Relaxed point defects in NiRh3Si4 (R3)

Each is one defect in a periodic cell, named by the atoms that it adds and removes. Nearby atoms may have rearranged, and its site needn't be the most stable one. Unless it was free, the lattice is the bulk crystal's, which may come from another functional.

As in place of one Ni atom (AsNi7Rh24Si32), relaxed in r2SCAN:
64
Lattice="-6.5639 -3.7897 -5.3467 -6.5639 3.7897 5.3467 0 7.5793 -5.3467" pbc="T T T"
As -6.564 3.79 -9.305
Si -7.255 2.089 -7.535
Si -4.745 4.042 -7.535
Si -7.692 5.239 -7.535
Ni -6.533 -0.018 -6.916
Ni -9.877 5.666 -6.916
Ni -3.282 5.72 -6.916
Rh -5.541 2.428 -5.822
Rh -8.255 3.585 -5.822
Rh -5.896 5.357 -5.822
Si -7.154 -1.439 -5.162
Si -1.74 5.893 -5.162
Si -10.797 6.915 -5.162
Si -4.9 0.229 -5.047
Si -7.61 1.302 -5.038
Si -10.48 4.129 -5.047
Si -3.886 4.127 -5.038
Si -8.195 5.94 -5.038
Si -4.312 7.011 -5.047
Ni -9.858 1.905 -4.21
Ni -3.285 1.88 -4.21
Ni -6.549 7.585 -4.21
Si -6.564 3.79 -3.976
Rh -5.592 -1.386 -3.193
Rh -8.236 -0.167 -3.197
Rh -5.895 1.543 -3.182
Rh -8.844 4.333 -3.182
Rh -2.301 4.319 -3.197
Rh -11.532 5.536 -3.193
Rh -4.953 5.493 -3.182
Rh -9.154 7.216 -3.197
Rh -2.568 7.219 -3.193
Si -10.454 0.346 -2.419
Si -3.897 0.337 -2.41
Si -1.636 2.143 -2.419
Si -8.194 2.157 -2.388
Si -10.887 3.207 -2.41
Si -4.335 3.194 -2.388
Si -7.162 6.018 -2.388
Si -4.907 7.825 -2.41
Si -7.602 8.88 -2.419
Ni -6.564 3.79 -1.528
Si -6.553 0.015 -1.327
Si -9.838 5.668 -1.327
Si -3.3 5.686 -1.327
Rh -8.805 0.557 -0.525
Rh -2.276 0.585 -0.543
Rh -11.483 1.679 -0.543
Rh -4.954 1.702 -0.521
Rh -9.177 3.439 -0.521
Rh -2.644 3.465 -0.525
Rh -5.561 6.228 -0.521
Rh -8.243 7.347 -0.525
Rh -5.933 9.105 -0.543
Si -7.163 2.243 0.288
Si -4.924 4.044 0.288
Si -7.604 5.082 0.288
Si -9.857 1.879 1.326
Si -3.262 1.894 1.326
Si -6.573 7.597 1.326
Rh -5.548 2.433 2.145
Rh -8.247 3.588 2.145
Rh -5.897 5.348 2.145
Si -6.564 3.79 4.009

As in place of one Rh atom (AsNi8Rh23Si32), relaxed in r2SCAN:
64
Lattice="-6.5639 -3.7897 -5.3467 -6.5639 3.7897 5.3467 0 7.5793 -5.3467" pbc="T T T"
Ni -6.581 3.741 -9.519
Si -7.576 5.062 -7.765
Si -7.203 2.193 -7.715
Si -5.036 3.998 -7.694
Ni -6.578 0.006 -6.885
Ni -3.328 5.626 -6.863
Ni -9.867 5.67 -6.881
Rh -5.986 5.376 -5.857
Rh -5.598 2.483 -5.841
Rh -8.263 3.581 -5.844
Si -4.821 0.377 -5.271
Si -10.465 4.122 -5.061
Si -3.91 4.168 -5.071
Si -1.675 5.907 -5.067
Si -4.349 6.955 -5.076
Si -7.263 -1.652 -5.015
Si -7.626 1.286 -5.049
Si -8.256 5.928 -5.044
Si -10.945 7.004 -5.018
Ni -9.84 1.879 -4.194
Ni -3.274 1.934 -4.248
Ni -6.582 7.584 -4.155
Si -6.584 3.779 -3.984
As -5.211 -1.185 -3.238
Rh -8.223 -0.248 -3.184
Rh -5.919 1.475 -3.192
Rh -8.846 4.327 -3.183
Rh -2.313 4.322 -3.185
Rh -11.522 5.44 -3.165
Rh -4.981 5.49 -3.184
Rh -9.211 7.243 -3.18
Rh -2.632 7.188 -3.179
Si -10.46 0.323 -2.386
Si -3.728 0.577 -2.394
Si -8.2 2.126 -2.417
Si -1.596 2.174 -2.382
Si -10.883 3.18 -2.377
Si -4.349 3.196 -2.39
Si -7.187 6.02 -2.385
Si -4.908 7.824 -2.367
Si -7.601 8.875 -2.361
Ni -6.54 3.793 -1.547
Si -9.83 5.709 -1.339
Si -3.294 5.679 -1.32
Si -6.673 0.023 -1.245
Rh -8.924 0.528 -0.522
Rh -2.3 0.511 -0.505
Rh -4.957 1.688 -0.516
Rh -9.115 3.439 -0.538
Rh -2.629 3.432 -0.517
Rh -5.547 6.226 -0.509
Rh -8.216 7.37 -0.507
Rh -5.913 9.133 -0.498
Rh -11.582 1.769 -0.418
Si -7.137 2.236 0.273
Si -4.908 4.035 0.288
Si -7.574 5.102 0.271
Si -9.59 1.906 1.329
Si -3.302 1.856 1.355
Si -6.57 7.564 1.351
Rh -5.55 2.425 2.168
Rh -8.154 3.634 2.155
Rh -5.86 5.323 2.178
Si -6.549 3.798 4.044

As in place of one Si atom (AsNi8Rh24Si31), relaxed in r2SCAN:
64
Lattice="-6.5639 -3.7897 -5.3467 -6.5639 3.7897 5.3467 0 7.5793 -5.3467" pbc="T T T"
Ni -6.552 3.781 -9.573
Si -7.141 2.265 -7.776
Si -4.901 4.049 -7.73
Si -7.605 5.087 -7.742
Ni -6.536 -0.017 -6.924
Ni -9.865 5.699 -6.883
Ni -3.284 5.682 -6.884
Rh -5.517 2.461 -5.863
Rh -8.236 3.659 -5.884
Rh -5.881 5.342 -5.856
Si -7.178 -1.605 -5.061
As -7.624 1.286 -5.078
Si -10.45 4.131 -5.057
Si -3.88 4.132 -5.056
Si -8.19 5.946 -5.053
Si -1.632 5.933 -5.063
Si -10.893 6.991 -5.062
Si -4.331 6.992 -5.054
Si -4.863 0.265 -5.048
Ni -9.896 1.903 -4.181
Ni -3.266 1.901 -4.203
Ni -6.569 7.577 -4.208
Si -6.55 3.823 -3.996
Rh -5.562 -1.353 -3.184
Rh -8.242 -0.232 -3.167
Rh -5.864 1.561 -3.158
Rh -8.84 4.32 -3.185
Rh -2.28 4.348 -3.176
Rh -11.501 5.495 -3.183
Rh -4.957 5.512 -3.181
Rh -9.171 7.223 -3.181
Rh -2.613 7.226 -3.186
Si -10.455 0.329 -2.374
Si -3.89 0.33 -2.383
Si -1.632 2.151 -2.394
Si -10.891 3.197 -2.38
Si -4.331 3.209 -2.379
Si -7.172 6.021 -2.382
Si -4.917 7.84 -2.374
Si -7.618 8.88 -2.379
Si -8.185 2.147 -2.35
Ni -6.562 3.791 -1.53
Si -6.563 -0.001 -1.325
Si -9.835 5.68 -1.328
Si -3.313 5.698 -1.339
Rh -8.848 0.541 -0.502
Rh -2.29 0.523 -0.514
Rh -11.525 1.719 -0.505
Rh -4.965 1.692 -0.491
Rh -9.159 3.435 -0.504
Rh -2.662 3.389 -0.525
Rh -5.573 6.234 -0.504
Rh -8.237 7.386 -0.504
Rh -5.897 9.122 -0.5
Si -7.172 2.224 0.299
Si -4.93 4.044 0.295
Si -7.607 5.092 0.296
Si -9.845 1.895 1.35
Si -3.3 1.876 1.35
Si -6.564 7.577 1.352
Rh -5.577 2.428 2.174
Rh -8.237 3.6 2.166
Rh -5.897 5.316 2.169
Si -6.569 3.785 4.019
